Relaxed crystal structures

Ag2HgGeSe4 (I-42m), relaxed in HSE06+D3:
{"group": "I-42m", "cell": {"a": 5.807, "c": 12.074}, "sites": [["Ag", "4d", 0, 0.5, 0.25], ["Hg", "2a", 0, 0, 0], ["Ge", "2b", 0, 0, 0.5], ["Se", "8i", 0.2279, 0.2279, 0.3812]]}

Ag2HgSnS4 (I-42m), relaxed in HSE06+D3:
{"group": "I-42m", "cell": {"a": 5.663, "c": 11.856}, "sites": [["Ag", "4d", 0, 0.5, 0.25], ["Hg", "2a", 0, 0, 0], ["Sn", "2b", 0, 0, 0.5], ["S", "8i", 0.2613, 0.2613, 0.1215]]}

Ag2CdSiS4 (I-42m), relaxed in HSE06+D3:
{"group": "I-42m", "cell": {"a": 5.476, "c": 11.475}, "sites": [["Ag", "4d", 0, 0.5, 0.25], ["Cd", "2a", 0, 0, 0], ["Si", "2b", 0, 0, 0.5], ["S", "8i", 0.2183, 0.2183, 0.3883]]}

AgZn2GaS4 (I-42m), relaxed in HSE06+D3:
{"group": "I-42m", "cell": {"a": 5.51, "c": 10.541}, "sites": [["Ag", "2a", 0, 0, 0], ["Zn", "4d", 0, 0.5, 0.25], ["Ga", "2b", 0, 0, 0.5], ["S", "8i", 0.2319, 0.2319, 0.3706]]}

Ag2CdSiSe4 (I-42m), relaxed in HSE06+D3:
{"group": "I-42m", "cell": {"a": 5.745, "c": 11.954}, "sites": [["Ag", "4d", 0, 0.5, 0.25], ["Cd", "2a", 0, 0, 0], ["Si", "2b", 0, 0, 0.5], ["Se", "8i", 0.222, 0.222, 0.385]]}
